Relaxed structures from a DFT study of AlH(N(CH3)3) adsorbed on Al-terminated Al3Ta(110)

They can include metastable forms and reference structures, such as a clean host or a free molecule. Learned potentials proposed many of the starting structures, and made any amorphous part.

A slab (Al67C3H10NTa18), relaxed in rev-vdW-DF2 with the first 48 atoms held:
99
Lattice="10.8783 0 0 -2.7196 12.8247 0 0 0 27.5" pbc="T T F"
Al 1.36 2.138 6
Al 4.079 2.138 6
Al 6.799 2.138 6
Al 9.518 2.138 6
Al -1.36 6.412 6
Al 1.36 6.412 6
Al 4.079 6.412 6
Al 6.799 6.412 6
Al -1.36 10.687 6
Al 1.36 10.687 6
Al 4.079 10.687 6
Al 6.799 10.687 6
Al 0 0 7.36
Ta 2.72 0 7.36
Al 5.439 0 7.36
Ta 8.159 0 7.36
Ta 0 4.275 7.36
Al 2.72 4.275 7.36
Ta 5.439 4.275 7.36
Al 8.159 4.275 7.36
Al 0 8.55 7.36
Ta 2.72 8.55 7.36
Al 5.439 8.55 7.36
Ta 8.159 8.55 7.36
Al 1.36 2.138 8.72
Al 4.079 2.138 8.72
Al 6.799 2.138 8.72
Al 9.518 2.138 8.72
Al -1.36 6.412 8.72
Al 1.36 6.412 8.72
Al 4.079 6.412 8.72
Al 6.799 6.412 8.72
Al -1.36 10.687 8.72
Al 1.36 10.687 8.72
Al 4.079 10.687 8.72
Al 6.799 10.687 8.72
Ta 0 0 10.079
Al 2.72 0 10.079
Ta 5.439 0 10.079
Al 8.159 0 10.079
Al 0 4.275 10.079
Ta 2.72 4.275 10.079
Al 5.439 4.275 10.079
Ta 8.159 4.275 10.079
Ta 0 8.55 10.079
Al 2.72 8.55 10.079
Ta 5.439 8.55 10.079
Al 8.159 8.55 10.079
Al 1.368 2.137 11.415
Al 4.085 2.138 11.414
Al 6.803 2.139 11.413
Al 9.524 2.142 11.415
Al 1.356 6.415 11.398
Al 4.077 6.411 11.416
Al 6.801 6.41 11.394
Al 9.517 6.413 11.419
Al 1.356 10.694 11.409
Al 4.077 10.691 11.414
Al 6.799 10.685 11.387
Al -1.367 10.678 11.495
Ta 8.123 8.522 12.736
Ta 2.746 0.009 12.779
Ta 8.167 0.007 12.786
Ta 0.017 4.289 12.799
Ta 5.446 4.265 12.791
Ta 2.711 8.556 12.787
Al 0.014 0.01 13.012
Al 5.453 0.009 13.001
Al 2.734 4.269 12.999
Al 8.166 4.277 13.032
Al -0.024 8.576 12.96
Al 5.42 8.557 12.97
Al 1.397 6.411 14.018
Al 6.788 6.412 13.995
Al 6.828 10.701 13.996
Al 1.368 2.148 14.058
Al 4.08 2.131 14.051
Al 6.812 2.14 14.054
Al 9.533 2.144 14.058
Al -1.322 6.397 14.13
Al 4.094 6.416 14.06
Al 1.383 10.702 14.06
Al 4.095 10.696 14.051
Al -1.3 10.834 14.3
Al 8.775 8.636 15.355
H -1.111 7.278 15.801
H 5.802 8.764 16.378
H 6.81 6.625 16.838
H 6.628 10.273 16.881
C 6.449 9.22 17.14
N 7.745 8.498 17.187
H 8.441 6.53 17.567
C 7.495 7.084 17.566
H -2.065 10.171 17.928
H 5.953 9.169 18.125
H -1.3 8.589 18.246
C 8.622 9.127 18.209
H 7.035 7.042 18.569
H 8.134 9.085 19.198

A slab (Al67C3H10NTa18), relaxed in rev-vdW-DF2 with the first 48 atoms held:
99
Lattice="10.8783 0 0 -2.7196 12.8247 0 0 0 27.5" pbc="T T F"
Al 1.36 2.138 6
Al 4.079 2.138 6
Al 6.799 2.138 6
Al 9.518 2.138 6
Al -1.36 6.412 6
Al 1.36 6.412 6
Al 4.079 6.412 6
Al 6.799 6.412 6
Al -1.36 10.687 6
Al 1.36 10.687 6
Al 4.079 10.687 6
Al 6.799 10.687 6
Al 0 0 7.36
Ta 2.72 0 7.36
Al 5.439 0 7.36
Ta 8.159 0 7.36
Ta 0 4.275 7.36
Al 2.72 4.275 7.36
Ta 5.439 4.275 7.36
Al 8.159 4.275 7.36
Al 0 8.55 7.36
Ta 2.72 8.55 7.36
Al 5.439 8.55 7.36
Ta 8.159 8.55 7.36
Al 1.36 2.138 8.72
Al 4.079 2.138 8.72
Al 6.799 2.138 8.72
Al 9.518 2.138 8.72
Al -1.36 6.412 8.72
Al 1.36 6.412 8.72
Al 4.079 6.412 8.72
Al 6.799 6.412 8.72
Al -1.36 10.687 8.72
Al 1.36 10.687 8.72
Al 4.079 10.687 8.72
Al 6.799 10.687 8.72
Ta 0 0 10.079
Al 2.72 0 10.079
Ta 5.439 0 10.079
Al 8.159 0 10.079
Al 0 4.275 10.079
Ta 2.72 4.275 10.079
Al 5.439 4.275 10.079
Ta 8.159 4.275 10.079
Ta 0 8.55 10.079
Al 2.72 8.55 10.079
Ta 5.439 8.55 10.079
Al 8.159 8.55 10.079
Al 1.357 2.133 11.414
Al 4.081 2.139 11.387
Al 9.514 2.131 11.408
Al 1.359 6.413 11.417
Al 4.081 6.415 11.395
Al 6.797 6.413 11.421
Al 9.517 6.41 11.398
Al -1.355 10.684 11.413
Al 1.363 10.687 11.411
Al 4.087 10.689 11.415
Al 6.806 10.682 11.416
Al 6.794 2.147 11.491
Ta 5.405 4.302 12.737
Ta -0.007 4.268 12.786
Ta 8.179 8.535 12.798
Ta 2.724 8.56 12.791
Ta 0.007 12.817 12.786
Ta 5.466 12.816 12.781
Al 2.701 4.269 12.97
Al 8.136 4.251 12.959
Al 5.446 8.549 13.03
Al 0.016 8.555 13.001
Al -2.707 12.811 13.004
Al 2.735 12.82 13.009
Al 4.105 2.124 13.996
Al -1.323 6.415 14.018
Al 4.073 6.412 13.999
Al 1.375 2.128 14.051
Al 9.543 2.124 14.059
Al 1.376 6.41 14.061
Al 6.84 6.431 14.13
Al -1.357 10.672 14.053
Al 1.369 10.69 14.051
Al 4.097 10.69 14.058
Al 6.805 10.685 14.06
Al 6.858 1.998 14.293
Al 6.063 4.195 15.355
H 7.059 5.55 15.797
H 3.097 4.107 16.387
H 3.897 2.577 16.873
H 4.154 6.225 16.864
C 3.738 3.631 17.144
N 5.047 4.329 17.193
C 4.825 5.743 17.589
H 5.783 6.277 17.599
H 6.086 2.628 17.913
H 3.245 3.681 18.13
C 5.917 3.672 18.205
H 6.884 4.19 18.241
H 4.364 5.782 18.59
H 5.435 3.715 19.197

A slab (Al67C3H10NTa18), relaxed in rev-vdW-DF2 with the first 48 atoms held:
99
Lattice="10.8783 0 0 -2.7196 12.8247 0 0 0 27.5" pbc="T T F"
Al 1.36 2.138 6
Al 4.079 2.138 6
Al 6.799 2.138 6
Al 9.518 2.138 6
Al -1.36 6.412 6
Al 1.36 6.412 6
Al 4.079 6.412 6
Al 6.799 6.412 6
Al -1.36 10.687 6
Al 1.36 10.687 6
Al 4.079 10.687 6
Al 6.799 10.687 6
Al 0 0 7.36
Ta 2.72 0 7.36
Al 5.439 0 7.36
Ta 8.159 0 7.36
Ta 0 4.275 7.36
Al 2.72 4.275 7.36
Ta 5.439 4.275 7.36
Al 8.159 4.275 7.36
Al 0 8.55 7.36
Ta 2.72 8.55 7.36
Al 5.439 8.55 7.36
Ta 8.159 8.55 7.36
Al 1.36 2.138 8.72
Al 4.079 2.138 8.72
Al 6.799 2.138 8.72
Al 9.518 2.138 8.72
Al -1.36 6.412 8.72
Al 1.36 6.412 8.72
Al 4.079 6.412 8.72
Al 6.799 6.412 8.72
Al -1.36 10.687 8.72
Al 1.36 10.687 8.72
Al 4.079 10.687 8.72
Al 6.799 10.687 8.72
Ta 0 0 10.079
Al 2.72 0 10.079
Ta 5.439 0 10.079
Al 8.159 0 10.079
Al 0 4.275 10.079
Ta 2.72 4.275 10.079
Al 5.439 4.275 10.079
Ta 8.159 4.275 10.079
Ta 0 8.55 10.079
Al 2.72 8.55 10.079
Ta 5.439 8.55 10.079
Al 8.159 8.55 10.079
Al 1.369 2.137 11.415
Al 4.086 2.138 11.413
Al 6.804 2.139 11.413
Al 9.524 2.142 11.415
Al -1.361 6.413 11.419
Al 1.356 6.415 11.398
Al 4.078 6.411 11.416
Al 6.801 6.41 11.394
Al 1.356 10.693 11.408
Al 4.078 10.691 11.415
Al 6.799 10.685 11.387
Al -1.366 10.678 11.496
Ta 8.124 8.521 12.737
Ta 2.747 0.01 12.779
Ta 8.168 0.006 12.786
Ta 0.017 4.289 12.799
Ta 5.447 4.265 12.791
Ta 2.712 8.556 12.787
Al 0.015 0.011 13.011
Al 5.454 0.009 13.001
Al 2.735 4.269 12.999
Al 8.166 4.277 13.031
Al -0.023 8.576 12.958
Al 5.421 8.557 12.971
Al 1.399 6.41 14.017
Al 6.789 6.412 13.997
Al 6.83 10.701 13.997
Al 1.369 2.148 14.058
Al 4.08 2.131 14.051
Al 6.813 2.139 14.054
Al 9.534 2.144 14.058
Al -1.321 6.395 14.128
Al 4.095 6.415 14.06
Al 1.385 10.702 14.06
Al 4.097 10.695 14.052
Al -1.298 10.837 14.301
Al 8.79 8.637 15.352
H -1.098 7.275 15.794
H 5.832 8.785 16.405
H 6.828 6.636 16.847
H 6.678 10.287 16.898
N 7.781 8.501 17.193
C 6.492 9.236 17.161
H 8.464 6.527 17.564
C 7.522 7.088 17.571
H -2.006 10.162 17.927
H -1.251 8.572 18.23
C 8.675 9.119 18.207
H 6.005 9.191 18.151
H 7.069 7.048 18.577
H 8.198 9.078 19.201

A slab (Al67C3H10NTa18), relaxed in rev-vdW-DF2 with the first 48 atoms held:
99
Lattice="10.8783 0 0 -2.7196 12.8247 0 0 0 27.5" pbc="T T F"
Al 1.36 2.138 6
Al 4.079 2.138 6
Al 6.799 2.138 6
Al 9.518 2.138 6
Al -1.36 6.412 6
Al 1.36 6.412 6
Al 4.079 6.412 6
Al 6.799 6.412 6
Al -1.36 10.687 6
Al 1.36 10.687 6
Al 4.079 10.687 6
Al 6.799 10.687 6
Al 0 0 7.36
Ta 2.72 0 7.36
Al 5.439 0 7.36
Ta 8.159 0 7.36
Ta 0 4.275 7.36
Al 2.72 4.275 7.36
Ta 5.439 4.275 7.36
Al 8.159 4.275 7.36
Al 0 8.55 7.36
Ta 2.72 8.55 7.36
Al 5.439 8.55 7.36
Ta 8.159 8.55 7.36
Al 1.36 2.138 8.72
Al 4.079 2.138 8.72
Al 6.799 2.138 8.72
Al 9.518 2.138 8.72
Al -1.36 6.412 8.72
Al 1.36 6.412 8.72
Al 4.079 6.412 8.72
Al 6.799 6.412 8.72
Al -1.36 10.687 8.72
Al 1.36 10.687 8.72
Al 4.079 10.687 8.72
Al 6.799 10.687 8.72
Ta 0 0 10.079
Al 2.72 0 10.079
Ta 5.439 0 10.079
Al 8.159 0 10.079
Al 0 4.275 10.079
Ta 2.72 4.275 10.079
Al 5.439 4.275 10.079
Ta 8.159 4.275 10.079
Ta 0 8.55 10.079
Al 2.72 8.55 10.079
Ta 5.439 8.55 10.079
Al 8.159 8.55 10.079
Al 1.358 2.135 11.396
Al 4.08 2.136 11.417
Al 6.801 2.14 11.398
Al 9.52 2.137 11.421
Al 1.358 6.41 11.388
Al 4.082 6.417 11.413
Al 6.804 6.419 11.408
Al -1.367 10.686 11.415
Al 1.356 10.687 11.411
Al 4.074 10.69 11.413
Al 6.792 10.692 11.416
Al -1.355 6.403 11.49
Ta 0.034 4.248 12.736
Ta 8.139 0.015 12.799
Ta 5.446 4.282 12.786
Ta 2.713 8.558 12.787
Ta 8.132 8.559 12.781
Ta -0.004 12.814 12.791
Al 10.872 0.002 13.03
Al 2.738 4.281 12.97
Al 8.182 4.298 12.958
Al -0.015 8.554 13.009
Al 5.427 8.564 13.004
Al 2.704 12.82 13.001
Al 1.366 2.138 14.002
Al 6.763 2.135 14.018
Al 1.335 6.426 13.998
Al 4.064 2.14 14.06
Al 9.478 2.12 14.131
Al 4.064 6.421 14.05
Al 6.775 6.425 14.059
Al -1.377 10.685 14.058
Al 1.351 10.685 14.051
Al 4.077 10.702 14.053
Al 6.793 10.689 14.06
Al 9.46 6.55 14.29
Al -0.615 4.354 15.356
H 9.257 3.008 15.797
H 2.36 4.345 16.372
H 1.632 5.915 16.839
H 1.21 2.279 16.9
C 1.745 4.86 17.125
N 0.406 4.222 17.193
H -0.414 2.319 17.648
C 0.567 2.808 17.619
H -0.552 5.983 17.878
H 2.241 4.803 18.109
H 9.46 4.466 18.246
C -0.428 4.939 18.193
H 1.035 2.771 18.618
H 0.057 4.897 19.183

A slab (Al67C3H10NTa18), relaxed in rev-vdW-DF2 with the first 48 atoms held:
99
Lattice="10.8783 0 0 -2.7196 12.8247 0 0 0 27.5" pbc="T T F"
Al 1.36 2.138 6
Al 4.079 2.138 6
Al 6.799 2.138 6
Al 9.518 2.138 6
Al -1.36 6.412 6
Al 1.36 6.412 6
Al 4.079 6.412 6
Al 6.799 6.412 6
Al -1.36 10.687 6
Al 1.36 10.687 6
Al 4.079 10.687 6
Al 6.799 10.687 6
Al 0 0 7.36
Ta 2.72 0 7.36
Al 5.439 0 7.36
Ta 8.159 0 7.36
Ta 0 4.275 7.36
Al 2.72 4.275 7.36
Ta 5.439 4.275 7.36
Al 8.159 4.275 7.36
Al 0 8.55 7.36
Ta 2.72 8.55 7.36
Al 5.439 8.55 7.36
Ta 8.159 8.55 7.36
Al 1.36 2.138 8.72
Al 4.079 2.138 8.72
Al 6.799 2.138 8.72
Al 9.518 2.138 8.72
Al -1.36 6.412 8.72
Al 1.36 6.412 8.72
Al 4.079 6.412 8.72
Al 6.799 6.412 8.72
Al -1.36 10.687 8.72
Al 1.36 10.687 8.72
Al 4.079 10.687 8.72
Al 6.799 10.687 8.72
Ta 0 0 10.079
Al 2.72 0 10.079
Ta 5.439 0 10.079
Al 8.159 0 10.079
Al 0 4.275 10.079
Ta 2.72 4.275 10.079
Al 5.439 4.275 10.079
Ta 8.159 4.275 10.079
Ta 0 8.55 10.079
Al 2.72 8.55 10.079
Ta 5.439 8.55 10.079
Al 8.159 8.55 10.079
Al 1.362 2.14 11.398
Al 4.081 2.137 11.421
Al 6.797 2.135 11.394
Al 9.519 2.136 11.417
Al -1.357 6.417 11.413
Al 1.365 6.419 11.408
Al 6.797 6.41 11.387
Al -1.365 10.69 11.413
Al 1.353 10.692 11.416
Al 4.072 10.686 11.416
Al 6.796 10.687 11.411
Al 4.085 6.402 11.492
Ta 5.475 4.247 12.737
Ta 2.7 0.014 12.798
Ta 0.008 4.282 12.786
Ta 2.693 8.558 12.781
Ta 8.152 8.557 12.786
Ta 5.436 12.814 12.791
Al 5.433 0 13.031
Al 2.744 4.299 12.96
Al 8.178 4.281 12.97
Al -0.012 8.563 13.004
Al 5.424 8.553 13.01
Al 8.144 12.82 13.001
Al 1.324 2.135 14.018
Al 6.806 2.138 13.997
Al 6.775 6.425 13.996
Al 4.039 2.118 14.13
Al 9.504 2.139 14.06
Al 1.336 6.425 14.059
Al 9.504 6.422 14.05
Al -1.362 10.702 14.053
Al 1.354 10.689 14.06
Al 4.062 10.685 14.058
Al 6.79 10.685 14.051
Al 4.022 6.548 14.294
Al 4.825 4.35 15.356
H 3.83 2.994 15.8
H 7.791 4.489 16.388
H 6.795 2.344 16.84
H 6.954 5.993 16.89
C 7.139 4.941 17.149
N 5.848 4.21 17.19
H 5.161 2.238 17.563
C 6.104 2.797 17.567
H 4.767 5.875 17.933
H 7.633 4.892 18.135
H 4.01 4.288 18.243
C 4.963 4.832 18.211
H 6.56 2.756 18.571
H 5.448 4.789 19.202
